Relaxed structures from a DFT study of an O vacancy in a stack of amorphous Al2O3 between TiN(001) electrodes with 5.2 more O per nm²

They can include metastable forms and reference structures, such as a clean host or a free molecule. Learned potentials proposed many of the starting structures, and made any amorphous part.

A periodic cell (Al68N65O113Ti65), relaxed in r2SCAN:
311
Lattice="10.79 0 0 0 10.79 0 0.1492 -0.0123 27.499" pbc="T T T"
Ti 6.305 5.92 0.015
Ti 1.385 9.288 -0.001
N 9.296 2.174 0.147
Ti 8.811 4.149 0.073
N 0.163 4.61 0.122
Ti 2.308 5.024 0.104
N 4.306 5.482 0.072
N 8.479 6.35 0.127
Ti 10.617 6.85 0.115
Ti 8.066 8.487 0.096
N 7.611 10.461 0.138
N 0.959 0.549 0.166
N 5.145 1.315 0.163
N 2.661 2.98 0.171
N 6.787 3.816 0.157
N 1.819 7.168 0.24
N 5.922 7.958 0.191
N 10.103 8.842 0.198
N 3.482 9.608 0.208
N 9.694 0.102 2.204
N 3.063 0.915 2.217
Ti 5.141 1.336 2.224
N 7.206 1.747 2.205
Ti 9.284 2.133 2.231
N 0.574 2.577 2.188
Ti 2.68 2.974 2.244
N 4.72 3.402 2.229
Ti 6.756 3.793 2.228
N 8.863 4.233 2.153
Ti 0.171 4.608 2.208
N 2.237 5.059 2.198
Ti 4.316 5.47 2.246
N 6.375 5.897 2.167
Ti 8.441 6.324 2.205
N 10.534 6.735 2.199
N 3.888 7.552 2.213
Ti 5.915 7.982 2.226
N 8.03 8.402 2.184
N 1.401 9.238 2.235
Ti 3.48 9.636 2.249
N 5.546 10.051 2.209
Ti 7.615 10.487 2.241
Ti 0.968 0.537 2.25
Ti 1.849 7.164 2.27
Ti 10.117 8.863 2.274
Ti 9.695 0.096 4.335
N 0.981 0.504 4.336
N 5.138 1.328 4.327
N 9.284 2.161 4.329
N 2.645 2.99 4.335
N 6.792 3.82 4.338
Ti 8.868 4.243 4.32
N 0.154 4.654 4.324
Ti 2.227 5.066 4.317
Ti 6.382 5.888 4.316
N 8.453 6.314 4.324
Ti 10.524 6.726 4.305
N 5.963 7.97 4.331
Ti 8.037 8.388 4.309
Ti 1.392 9.217 4.339
N 3.471 9.629 4.336
N 7.625 10.466 4.337
Ti 3.064 0.909 4.357
Ti 7.209 1.748 4.35
Ti 0.571 2.582 4.356
Ti 4.724 3.402 4.377
N 4.305 5.477 4.353
N 1.811 7.143 4.352
Ti 3.885 7.556 4.372
N 10.111 8.809 4.357
Ti 5.55 10.046 4.357
Ti 0.963 0.479 6.431
Ti 5.143 1.314 6.419
Ti 9.304 2.139 6.435
Ti 2.628 2.985 6.427
Ti 0.14 4.674 6.422
Ti 8.483 6.348 6.426
Ti 5.992 7.973 6.42
Ti 3.459 9.618 6.417
Ti 7.656 10.449 6.428
N 9.702 0.083 6.466
N 3.054 0.907 6.478
N 7.219 1.738 6.481
N 0.568 2.583 6.491
N 4.717 3.398 6.501
Ti 6.808 3.826 6.458
N 8.875 4.242 6.483
N 2.219 5.067 6.486
Ti 4.3 5.483 6.471
N 6.39 5.898 6.478
N 10.516 6.732 6.451
Ti 1.763 7.146 6.452
N 3.89 7.553 6.493
N 8.043 8.393 6.487
Ti 10.102 8.805 6.464
N 1.388 9.212 6.474
N 5.555 10.038 6.477
N 1.003 0.498 8.485
N 5.125 1.315 8.487
N 9.306 2.162 8.485
N 2.64 2.969 8.504
N 6.812 3.802 8.518
N 4.318 5.482 8.528
N 8.447 6.345 8.512
N 1.771 7.13 8.477
N 5.994 7.966 8.503
N 10.084 8.81 8.539
N 3.473 9.612 8.49
N 7.64 10.463 8.533
Ti 3.041 0.865 8.639
Ti 4.654 3.308 8.608
Ti 8.914 4.223 8.64
N 0.134 4.683 8.57
Ti 3.912 7.608 8.619
Ti 7.235 1.685 8.661
Ti 0.605 2.559 8.689
Ti 2.133 5.105 8.691
Ti 6.471 5.953 8.67
Ti 5.542 10.042 8.675
Ti 8.001 8.454 8.84
Ti 1.391 9.187 8.793
Ti 9.758 0.109 8.89
Ti 10.43 6.775 8.982
O 3.055 0.871 10.544
O 7.166 1.927 10.475
O 4.834 3.568 10.529
O 2.494 5.184 10.478
O 6.284 5.584 10.48
O 3.917 7.315 10.506
O 1.531 8.982 10.51
O 5.518 9.956 10.513
O 9.969 0.202 10.581
O 0.599 2.613 10.612
O 8.659 4.127 10.555
Al 4.394 5.525 10.641
O 10.143 6.927 10.715
Al 6.78 3.776 10.767
O 7.889 8.567 10.794
Al 10.019 3.447 11.482
Al 2.625 8.077 11.507
Al 4.351 0.104 11.611
Al 2.024 1.886 11.66
Al 9.262 8.024 11.802
Al 6.808 9.674 11.879
Al 7.285 1.495 12.232
Al 1.914 5.02 12.188
O 2.66 3.417 12.27
O 3.572 9.363 12.306
Al 10.045 0.164 12.4
O 4.454 5.246 12.408
O 8.21 10.704 12.421
O 5.902 0.344 12.534
O 9.109 2.254 12.464
O 6.383 3.119 12.506
Al 4.498 3.34 12.499
O 0.193 4.558 12.455
O 1.999 6.789 12.546
O 10.403 9.175 12.554
O 1.011 0.923 12.743
O 3.87 1.479 12.742
O 6.05 8.57 13.169
O 8.662 7.758 13.505
Al 4.391 8.733 13.725
Al 4.916 5.666 14.048
Al 9.28 2.502 14.229
Al 10.401 8.376 14.152
O 9.973 0.661 14.307
O 9.024 4.306 14.267
Al 10.848 4.651 14.295
O 6.611 6.125 14.34
Al 3.957 0.98 14.409
O 1.969 4.959 14.383
O 10.761 6.55 14.445
Al 1.972 6.852 14.418
O 3.883 7.145 14.379
Al 7.144 7.964 14.422
O 1.463 8.622 14.382
Al 0.959 1.31 14.514
O 4.564 3.902 14.491
O 0.175 2.88 14.688
O 2.622 2.035 14.898
O 3.818 10.022 14.852
O 7.902 1.761 15.097
Al 7.912 5.258 15.158
Al 2.938 3.725 15.252
O 7.377 9.736 15.272
Al 8.745 0.039 15.401
O 5.209 1.369 15.548
Al 2.275 9.511 15.607
Al 6.472 2.589 15.724
O 9.845 9.187 15.656
O 1.379 0.178 15.887
O 6.17 7.835 16.107
O 7.067 4.155 16.218
O 8.742 6.412 16.239
O 1.564 6.932 16.236
Al 10.594 6.456 16.25
O 10.741 4.745 16.486
O 4.481 5.421 16.691
Al 6.872 9.257 16.867
O 2.496 3.756 17.079
Al 5.622 6.585 17.175
O 8.871 0.242 17.269
Al 5.015 1.068 17.296
O 2.756 8.919 17.259
Al 9.747 9.309 17.42
Al 0.747 3.65 17.529
Al 1.41 0.631 17.626
O 0.195 1.962 17.574
O 6.135 2.377 17.553
O 5.582 10.184 17.69
O 3.33 0.939 17.77
O 10.435 7.532 17.791
Al 1.553 7.616 17.843
O 8.119 8.562 17.926
Al 3.393 5.05 17.956
Al 8.451 6.792 17.959
Al 6.99 3.908 18.085
O 0.48 9.919 18.068
O 6.928 5.847 18.154
Al 4.175 9.17 18.218
Al 9.375 1.609 18.357
O 8.707 3.338 18.4
O 4.862 7.587 18.439
O 2.086 6.044 18.537
O 0.432 3.872 19.339
O 9.298 6.108 19.445
O 1.577 0.672 19.507
Al 3.296 0.967 19.587
O 4.176 5.389 19.616
Al 9.514 4.337 19.659
O 1.358 7.962 19.68
O 6.393 3.776 19.793
O 3.843 9.89 19.797
O 5.066 1.2 19.946
Al 0.885 9.829 19.855
Al 10.416 7.439 20.042
O 9.326 1.16 20.09
O 3.153 2.756 20.148
Al 5.237 6.895 20.096
Al 2.654 6.361 20.205
O 9.958 9.201 20.157
Al 4.956 2.943 20.423
O 6.221 8.515 20.415
Al 5.649 10.268 20.442
Al 1.599 3.448 20.682
O 3.724 7.497 21.071
Al 8.837 10.278 21.146
O 8.811 3.802 21.191
O 1.847 5.142 21.209
O 6.518 6.162 21.199
O 7.123 0.145 21.293
Al 6.941 4.368 21.484
O 1.68 9.829 21.462
Al 9.664 2.084 21.704
O 10.629 6.821 21.712
Al 3.359 9.162 21.731
Al 6.983 7.786 21.842
O 0.574 2.655 21.864
O 5.454 3.368 22.044
O 8.503 8.628 22.099
O 4.907 10.026 22.054
O 9.919 0.285 22.343
Al 0.939 5.723 22.589
Al 6.037 0.351 22.836
Al 0.692 10.377 22.872
Al 9.773 7.762 22.998
O 7.319 4.654 23.233
O 9.03 2.454 23.406
O 2.777 3.458 23.389
O 4.706 1.338 23.488
O 2.04 6.681 23.549
O 6.408 7.687 23.521
O 3.016 9.428 23.532
O 1.628 0.911 23.578
Al 4.509 3.285 23.644
O 0.134 4.53 23.633
O 0.297 8.786 23.567
Al 1.247 2.697 23.681
Al 9.002 4.323 23.753
O 4.688 5.264 23.833
O 9.016 6.399 23.784
O 7.373 10.585 23.867
Al 6.299 5.907 24.015
Al 3.278 0.361 24.071
Al 1.978 8.269 24.416
Al 8.553 1.071 24.486
Al 3.245 5.849 24.6
Al 6.951 8.998 24.682
O 4.872 3.297 25.443
O 9.747 0.255 25.477
O 0.694 2.863 25.465
O 3.558 7.395 25.466
O 7.444 1.826 25.607
O 9.198 4.502 25.566
Al 0.341 4.738 25.563
O 6.91 5.991 25.641
Al 8.751 6.455 25.584
O 8.247 8.267 25.623
O 5.642 9.689 25.598
O 3.251 0.79 25.722
O 2.147 5.049 25.697
O 10.646 6.538 25.767
O 1.529 9.215 25.776
Ti 9.851 0.105 27.246
Ti 4.888 3.358 27.167
Ti 7.325 1.716 27.346
Ti 0.743 2.5 27.326
Ti 3.942 7.562 27.289
Ti 3.234 0.915 27.438
Ti 5.642 9.99 27.353

A periodic cell (Al68N65O113Ti65), relaxed in r2SCAN:
311
Lattice="10.79 0 0 0 10.79 0 0.1492 -0.0123 27.499" pbc="T T T"
Ti 6.316 5.91 0.009
N 9.306 2.163 0.146
Ti 8.822 4.139 0.068
N 0.17 4.597 0.121
Ti 2.314 5.014 0.101
N 4.314 5.471 0.071
N 8.488 6.34 0.127
Ti 10.623 6.838 0.115
Ti 8.073 8.475 0.093
N 7.62 10.449 0.139
N 0.968 0.537 0.164
N 5.153 1.304 0.161
N 2.668 2.968 0.168
N 6.795 3.806 0.156
N 1.829 7.155 0.24
N 5.929 7.945 0.19
N 10.111 8.83 0.199
N 3.489 9.594 0.205
N 9.701 0.088 2.205
Ti 0.974 0.523 2.249
N 3.069 0.901 2.217
Ti 5.147 1.323 2.223
N 7.212 1.734 2.206
Ti 9.292 2.12 2.23
N 0.581 2.564 2.191
Ti 2.686 2.96 2.242
N 4.727 3.388 2.231
Ti 6.763 3.78 2.227
N 8.87 4.221 2.152
Ti 0.178 4.593 2.208
N 2.244 5.045 2.198
Ti 4.324 5.457 2.245
N 6.382 5.884 2.167
Ti 8.447 6.311 2.205
N 10.541 6.721 2.202
N 3.895 7.538 2.219
Ti 5.919 7.967 2.226
N 8.037 8.389 2.187
N 1.408 9.224 2.235
Ti 3.485 9.621 2.248
N 5.552 10.037 2.21
Ti 7.622 10.475 2.242
Ti 1.859 7.15 2.271
Ti 10.126 8.849 2.276
Ti 9.701 0.081 4.337
N 0.986 0.488 4.338
N 5.143 1.312 4.327
N 9.29 2.146 4.329
N 2.65 2.974 4.334
N 6.798 3.805 4.338
Ti 8.876 4.228 4.322
N 0.16 4.639 4.326
Ti 2.232 5.05 4.319
Ti 6.388 5.873 4.317
N 8.459 6.299 4.326
Ti 10.529 6.711 4.308
N 5.968 7.955 4.332
Ti 8.043 8.374 4.314
Ti 1.397 9.2 4.341
N 3.476 9.612 4.338
N 7.63 10.45 4.337
Ti 3.069 0.892 4.358
Ti 7.214 1.733 4.352
Ti 0.578 2.567 4.359
Ti 4.728 3.385 4.382
N 4.311 5.462 4.352
N 1.817 7.127 4.355
Ti 3.89 7.54 4.375
N 10.116 8.793 4.36
Ti 5.555 10.03 4.357
Ti 0.966 0.461 6.435
Ti 5.145 1.293 6.419
Ti 9.31 2.123 6.438
Ti 2.63 2.966 6.428
Ti 0.145 4.658 6.425
Ti 8.486 6.33 6.43
Ti 5.992 7.954 6.422
Ti 3.459 9.598 6.422
Ti 7.661 10.435 6.429
N 9.705 0.066 6.468
N 3.057 0.888 6.482
N 7.222 1.722 6.483
N 0.572 2.565 6.494
N 4.722 3.38 6.499
Ti 6.816 3.811 6.459
N 8.88 4.226 6.485
N 2.223 5.048 6.49
Ti 4.304 5.467 6.471
N 6.394 5.88 6.482
N 10.521 6.715 6.456
Ti 1.769 7.128 6.457
N 3.893 7.534 6.499
N 8.046 8.377 6.495
Ti 10.11 8.789 6.469
N 1.391 9.194 6.48
N 5.557 10.02 6.476
N 1.003 0.478 8.495
N 5.126 1.295 8.491
N 9.309 2.146 8.484
N 2.643 2.946 8.504
N 6.817 3.789 8.525
N 4.324 5.458 8.528
N 8.448 6.326 8.515
N 1.776 7.106 8.488
N 5.994 7.943 8.503
N 10.089 8.794 8.547
N 3.472 9.591 8.492
N 7.64 10.449 8.534
Ti 3.04 0.849 8.646
Ti 4.657 3.291 8.584
Ti 8.922 4.206 8.643
N 0.141 4.663 8.577
Ti 3.918 7.577 8.63
Ti 7.238 1.666 8.657
Ti 0.609 2.54 8.694
Ti 2.143 5.079 8.696
Ti 6.468 5.932 8.674
Ti 5.537 10.022 8.676
Ti 7.999 8.438 8.818
Ti 1.397 9.167 8.805
Ti 9.758 0.095 8.901
Ti 10.434 6.756 8.983
O 7.187 1.926 10.471
O 4.836 3.527 10.528
O 2.52 5.117 10.485
O 6.274 5.559 10.498
O 3.932 7.271 10.521
O 1.547 8.956 10.522
O 5.491 9.908 10.502
O 9.942 0.215 10.593
O 3.031 0.847 10.564
O 0.597 2.586 10.625
O 8.675 4.117 10.565
Al 4.399 5.486 10.678
O 10.138 6.905 10.717
Al 6.794 3.764 10.753
O 7.869 8.566 10.786
Al 10.034 3.44 11.5
Al 2.64 8.045 11.519
Al 4.325 0.063 11.614
Al 1.976 1.824 11.696
Al 9.236 8.008 11.775
Al 6.792 9.676 11.863
Al 7.276 1.495 12.227
Al 1.934 4.949 12.195
O 2.67 3.342 12.284
O 3.596 9.325 12.313
Al 9.992 0.174 12.42
Al 4.498 3.23 12.395
O 5.891 0.364 12.454
O 9.108 2.252 12.482
O 6.37 3.1 12.5
O 0.231 4.492 12.513
O 4.451 5.131 12.467
O 2.037 6.713 12.505
O 10.359 9.189 12.505
O 8.181 10.708 12.453
O 0.925 0.925 12.809
O 3.82 1.388 12.799
O 6.063 8.616 13.204
O 8.683 7.717 13.485
Al 4.387 8.716 13.757
Al 4.932 5.627 14.084
Al 10.468 8.333 14.053
Al 9.219 2.604 14.225
O 1.52 8.625 14.172
O 9.042 4.383 14.26
O 6.617 6.134 14.328
O 9.863 0.647 14.41
Al 0.094 4.673 14.391
O 2.057 4.938 14.416
O 10.848 6.533 14.372
Al 1.998 6.84 14.35
O 3.901 7.106 14.352
Al 7.176 7.963 14.409
Al 3.845 0.884 14.472
Al 0.87 1.283 14.592
O 4.699 3.816 14.67
O 0.111 2.877 14.777
O 3.756 9.929 14.92
O 7.708 1.944 14.992
O 2.563 2.014 14.95
Al 7.929 5.303 15.171
Al 2.966 3.686 15.302
O 7.521 9.7 15.303
Al 8.453 0.358 15.388
O 5.184 1.302 15.503
Al 6.146 2.835 15.563
Al 2.161 9.325 15.634
O 10.102 8.675 15.755
O 1.34 0.081 15.881
O 6.174 7.875 16.078
O 7.061 4.216 16.206
Al 10.558 6.738 16.176
O 1.592 7.215 16.184
O 8.731 6.435 16.267
O 10.848 4.939 16.424
O 4.45 5.497 16.652
Al 6.889 9.264 16.877
O 2.509 3.765 17.094
O 8.838 0.293 17.181
Al 5.609 6.634 17.154
Al 5.002 1.098 17.252
O 2.707 9.014 17.375
Al 9.743 9.31 17.356
O 0.226 2 17.534
O 5.878 2.579 17.467
Al 0.728 3.729 17.469
Al 1.42 0.62 17.61
O 5.615 10.231 17.678
O 3.333 0.931 17.756
Al 3.421 5.056 17.949
O 10.467 7.511 17.95
Al 1.576 7.64 17.889
O 8.143 8.58 17.924
Al 6.956 3.933 18.04
Al 8.438 6.788 17.985
O 0.371 10.002 18.106
O 6.887 5.887 18.155
Al 4.185 9.238 18.226
Al 9.419 1.615 18.331
O 8.685 3.325 18.353
O 4.873 7.648 18.419
O 2.112 6.061 18.5
O 0.408 3.907 19.294
O 1.6 0.677 19.491
O 9.231 6.084 19.47
Al 3.314 0.99 19.573
Al 9.479 4.324 19.636
O 4.201 5.42 19.587
O 1.406 7.979 19.71
O 6.42 3.791 19.776
O 3.881 9.924 19.822
O 5.089 1.226 19.939
Al 0.873 9.851 19.867
Al 10.427 7.425 19.972
O 9.357 1.16 20.061
O 3.162 2.783 20.113
Al 5.265 6.921 20.067
Al 2.671 6.397 20.186
O 9.981 9.185 20.216
Al 4.97 2.969 20.392
O 6.253 8.538 20.404
Al 5.674 10.294 20.452
Al 1.593 3.467 20.623
O 3.757 7.514 21.059
O 8.811 3.779 21.178
O 1.866 5.153 21.171
O 6.523 6.176 21.193
Al 8.85 10.268 21.161
O 7.148 0.173 21.3
Al 6.949 4.379 21.47
O 1.705 9.865 21.459
Al 9.676 2.089 21.685
O 10.633 6.807 21.672
Al 3.383 9.184 21.712
O 0.59 2.673 21.828
Al 6.983 7.796 21.844
O 5.456 3.386 22.022
O 8.494 8.642 22.128
O 4.941 10.029 22.068
O 9.933 0.3 22.338
Al 0.948 5.72 22.554
Al 6.057 0.368 22.844
Al 0.708 10.388 22.863
Al 9.792 7.755 22.959
O 7.333 4.66 23.221
O 9.055 2.46 23.402
O 2.786 3.491 23.402
O 4.715 1.354 23.481
O 2.044 6.673 23.53
O 6.415 7.685 23.525
O 0.312 8.786 23.54
O 3.026 9.436 23.523
O 1.639 0.93 23.568
Al 4.521 3.297 23.63
O 0.152 4.527 23.618
Al 1.254 2.717 23.657
Al 9.016 4.326 23.741
O 4.704 5.261 23.828
O 9.043 6.4 23.774
O 7.388 10.595 23.874
Al 6.311 5.908 24.01
Al 3.287 0.371 24.06
Al 1.982 8.268 24.388
Al 8.577 1.077 24.482
Al 3.243 5.829 24.577
Al 6.97 8.999 24.674
O 4.881 3.293 25.437
O 9.762 0.251 25.477
O 0.703 2.862 25.456
O 3.569 7.376 25.453
O 7.464 1.827 25.606
O 9.212 4.5 25.558
Al 0.35 4.735 25.555
O 6.926 5.982 25.636
Al 8.766 6.453 25.573
O 8.256 8.261 25.626
O 5.658 9.681 25.598
O 3.26 0.776 25.717
O 2.152 5.048 25.697
O 10.656 6.532 25.769
O 1.535 9.188 25.769
Ti 9.86 0.094 27.245
Ti 4.895 3.348 27.159
Ti 7.334 1.706 27.343
Ti 0.751 2.491 27.31
Ti 3.948 7.546 27.267
Ti 3.241 0.902 27.434
Ti 5.65 9.976 27.351
Ti 1.543 9.261 27.49

A periodic cell (Al68N65O113Ti65), relaxed in r2SCAN:
311
Lattice="10.79 0 0 0 10.79 0 0.1492 -0.0123 27.499" pbc="T T T"
Ti 6.313 5.924 -0.001
N 9.304 2.171 0.143
Ti 8.818 4.147 0.07
N 0.166 4.606 0.122
Ti 2.31 5.026 0.097
N 4.309 5.486 0.068
N 8.483 6.353 0.124
Ti 10.619 6.848 0.113
Ti 8.071 8.488 0.089
N 7.617 10.46 0.139
N 0.965 0.544 0.153
N 5.149 1.312 0.159
N 2.665 2.975 0.164
N 6.793 3.816 0.155
N 1.83 7.163 0.236
N 5.925 7.951 0.189
N 10.111 8.84 0.193
N 3.486 9.599 0.202
N 9.701 0.095 2.204
Ti 0.974 0.528 2.244
N 3.068 0.906 2.214
Ti 5.144 1.329 2.22
N 7.211 1.74 2.205
Ti 9.292 2.126 2.228
N 0.58 2.57 2.19
Ti 2.685 2.966 2.238
N 4.725 3.395 2.23
Ti 6.761 3.787 2.225
N 8.869 4.227 2.152
Ti 0.177 4.6 2.206
N 2.242 5.052 2.198
Ti 4.323 5.466 2.243
N 6.38 5.891 2.166
Ti 8.443 6.32 2.203
N 10.54 6.728 2.2
N 3.894 7.544 2.225
Ti 5.915 7.971 2.224
N 8.035 8.396 2.186
N 1.407 9.23 2.231
Ti 3.482 9.625 2.243
N 5.55 10.043 2.21
Ti 7.622 10.481 2.241
Ti 1.86 7.158 2.269
Ti 10.127 8.856 2.273
Ti 9.702 0.085 4.335
N 0.987 0.492 4.334
N 5.143 1.316 4.327
N 9.29 2.15 4.328
N 2.651 2.978 4.333
N 6.798 3.809 4.338
Ti 8.876 4.232 4.322
N 0.16 4.643 4.325
Ti 2.232 5.054 4.319
Ti 6.388 5.877 4.318
N 8.459 6.303 4.325
Ti 10.53 6.715 4.306
N 5.968 7.958 4.331
Ti 8.043 8.377 4.313
Ti 1.398 9.204 4.34
N 3.477 9.616 4.337
N 7.63 10.454 4.336
Ti 3.07 0.897 4.357
Ti 7.214 1.737 4.351
Ti 0.579 2.571 4.36
Ti 4.728 3.39 4.381
N 4.311 5.466 4.351
N 1.817 7.131 4.354
Ti 3.891 7.544 4.379
N 10.117 8.797 4.357
Ti 5.555 10.034 4.357
Ti 0.97 0.463 6.432
Ti 5.147 1.298 6.422
Ti 9.31 2.125 6.437
Ti 2.635 2.969 6.429
Ti 0.147 4.66 6.427
Ti 8.486 6.33 6.432
Ti 5.994 7.953 6.423
Ti 3.464 9.6 6.423
Ti 7.662 10.436 6.428
N 9.708 0.067 6.467
N 3.06 0.89 6.483
N 7.223 1.724 6.483
N 0.575 2.567 6.495
N 4.724 3.382 6.503
Ti 6.815 3.812 6.46
N 8.882 4.227 6.487
N 2.226 5.049 6.492
Ti 4.308 5.466 6.471
N 6.397 5.881 6.484
N 10.523 6.716 6.456
Ti 1.773 7.127 6.457
N 3.896 7.534 6.5
N 8.048 8.377 6.495
Ti 10.111 8.788 6.465
N 1.395 9.195 6.479
N 5.56 10.022 6.478
N 1.008 0.48 8.49
N 5.128 1.296 8.492
N 9.312 2.144 8.485
N 2.647 2.948 8.507
N 6.817 3.787 8.533
N 4.328 5.457 8.527
N 8.451 6.323 8.517
N 1.782 7.103 8.491
N 5.997 7.943 8.508
N 10.092 8.791 8.539
N 3.479 9.592 8.495
N 7.645 10.446 8.53
Ti 3.046 0.852 8.647
Ti 4.66 3.299 8.6
Ti 8.922 4.206 8.642
N 0.145 4.663 8.579
Ti 3.926 7.568 8.623
Ti 7.24 1.663 8.657
Ti 0.611 2.54 8.682
Ti 2.152 5.077 8.701
Ti 6.466 5.928 8.686
Ti 5.543 10.021 8.669
Ti 8.006 8.432 8.815
Ti 1.399 9.171 8.788
Ti 9.761 0.09 8.887
Ti 10.441 6.753 8.979
O 7.181 1.902 10.473
O 2.535 5.101 10.497
O 6.278 5.556 10.511
O 3.94 7.263 10.525
O 1.532 8.97 10.508
O 5.521 9.934 10.506
O 9.954 0.185 10.581
O 3.041 0.858 10.568
O 0.604 2.586 10.626
O 4.835 3.537 10.552
O 8.673 4.102 10.566
Al 4.411 5.483 10.729
O 10.153 6.899 10.714
Al 6.798 3.752 10.764
O 7.893 8.548 10.789
Al 10.029 3.42 11.494
Al 2.636 8.05 11.475
Al 4.353 0.081 11.607
Al 1.976 1.83 11.687
Al 9.257 7.99 11.786
Al 6.814 9.65 11.86
Al 7.282 1.473 12.229
Al 1.926 4.954 12.189
O 2.654 3.336 12.349
O 3.582 9.337 12.274
Al 10.004 0.145 12.397
O 8.2 10.684 12.435
O 5.912 0.315 12.519
O 9.121 2.223 12.484
O 6.4 3.086 12.498
Al 4.525 3.244 12.452
O 0.212 4.496 12.498
O 4.44 5.138 12.524
O 1.976 6.745 12.466
O 10.388 9.16 12.547
O 0.922 0.892 12.777
O 3.903 1.423 12.78
O 6.084 8.571 13.176
O 8.69 7.691 13.498
Al 4.409 8.701 13.681
Al 10.439 8.31 14.102
Al 9.222 2.555 14.234
Al 4.868 5.607 14.211
O 9.024 4.338 14.254
O 2.055 4.938 14.345
O 6.588 6.105 14.31
Al 1.986 6.841 14.289
O 3.851 7.139 14.275
O 1.501 8.576 14.345
O 9.86 0.618 14.417
Al 10.84 4.659 14.353
O 10.848 6.515 14.396
Al 7.162 7.905 14.409
Al 4.004 0.88 14.453
Al 0.867 1.225 14.555
O 4.657 3.686 14.603
O 0.146 2.854 14.752
O 3.824 9.938 14.832
O 2.573 1.85 14.858
O 7.722 1.9 15.028
Al 2.882 3.521 15.059
Al 7.888 5.259 15.15
O 7.539 9.632 15.308
Al 8.451 0.306 15.406
Al 6.134 2.752 15.635
Al 2.285 9.477 15.585
O 5.202 1.226 15.655
O 10.116 8.589 15.815
O 1.292 0.073 15.885
O 6.154 7.808 16.101
O 7.007 4.199 16.181
Al 10.5 6.667 16.199
O 4.361 5.62 16.313
O 8.679 6.401 16.26
O 1.681 6.812 16.261
O 10.722 4.875 16.403
O 2.336 3.818 16.792
Al 2.744 5.53 16.944
Al 6.876 9.198 16.873
O 8.843 0.217 17.209
Al 5.528 6.567 17.158
O 2.752 8.88 17.233
Al 0.625 3.622 17.367
Al 9.754 9.261 17.405
Al 5.029 1.079 17.529
O 0.155 1.923 17.507
O 5.906 2.586 17.478
Al 1.408 0.607 17.613
O 3.246 0.931 17.707
O 5.577 10.093 17.67
O 10.508 7.438 17.941
Al 1.548 7.684 17.937
O 8.14 8.521 17.932
Al 8.348 6.733 17.976
Al 6.938 3.909 18.053
O 6.819 5.824 18.125
O 0.472 9.892 18.081
Al 4.163 9.121 18.228
Al 9.363 1.584 18.336
O 8.671 3.3 18.332
O 2.338 6.139 18.509
O 4.821 7.513 18.484
O 0.393 3.889 19.203
O 9.197 6.069 19.442
O 1.555 0.712 19.496
Al 3.304 1.012 19.532
O 5.116 1.086 19.511
Al 9.47 4.311 19.601
O 1.373 7.978 19.731
O 6.433 3.825 19.788
O 3.754 9.86 19.775
Al 0.873 9.851 19.877
O 4.303 5.363 20.037
Al 10.405 7.419 19.972
O 9.344 1.153 20.061
O 3.159 2.779 20.129
O 9.941 9.199 20.148
Al 2.767 6.311 20.219
Al 5.273 6.925 20.189
Al 5.654 10.329 20.346
Al 4.737 3.662 20.365
O 6.222 8.556 20.435
Al 1.549 3.444 20.547
O 1.787 5.132 21.12
O 3.732 7.547 21.101
Al 8.841 10.297 21.135
O 8.832 3.768 21.157
O 6.626 6.207 21.233
O 7.126 0.188 21.251
Al 6.992 4.36 21.476
O 1.662 9.89 21.47
Al 9.679 2.096 21.686
O 10.591 6.818 21.672
Al 3.351 9.231 21.656
O 0.589 2.685 21.81
Al 7.027 7.835 21.853
O 4.851 10.199 21.948
O 5.409 3.471 21.992
O 8.522 8.692 22.133
O 9.923 0.314 22.334
Al 0.92 5.722 22.527
Al 6.038 0.429 22.767
Al 0.697 10.416 22.88
Al 9.798 7.78 22.975
O 7.342 4.639 23.235
O 9.051 2.466 23.399
O 2.783 3.585 23.44
O 4.728 1.411 23.489
O 2.025 6.667 23.504
O 6.417 7.729 23.518
O 0.323 8.804 23.548
O 3.05 9.458 23.5
O 1.654 0.966 23.556
Al 1.263 2.754 23.648
Al 4.532 3.336 23.617
O 0.136 4.536 23.613
Al 9.016 4.32 23.76
O 4.723 5.294 23.825
O 9.021 6.428 23.778
O 7.345 10.631 23.837
Al 3.307 0.396 24.036
Al 6.331 5.935 23.986
Al 2.021 8.272 24.366
Al 8.553 1.084 24.468
Al 3.22 5.793 24.534
Al 6.961 9.039 24.665
O 4.875 3.324 25.438
O 3.551 7.363 25.422
O 9.741 0.254 25.463
O 0.7 2.876 25.451
O 7.459 1.838 25.608
O 9.209 4.51 25.564
Al 0.342 4.75 25.557
O 6.923 6.002 25.628
Al 8.756 6.476 25.573
O 8.244 8.29 25.624
O 5.651 9.696 25.606
O 3.263 0.778 25.704
O 2.138 5.066 25.704
O 10.645 6.544 25.769
O 1.554 9.182 25.757
Ti 9.855 0.103 27.233
Ti 4.891 3.362 27.156
Ti 3.938 7.546 27.23
Ti 7.33 1.714 27.343
Ti 0.75 2.5 27.302
Ti 3.24 0.91 27.419
Ti 5.645 9.983 27.356
Ti 1.542 9.268 27.475
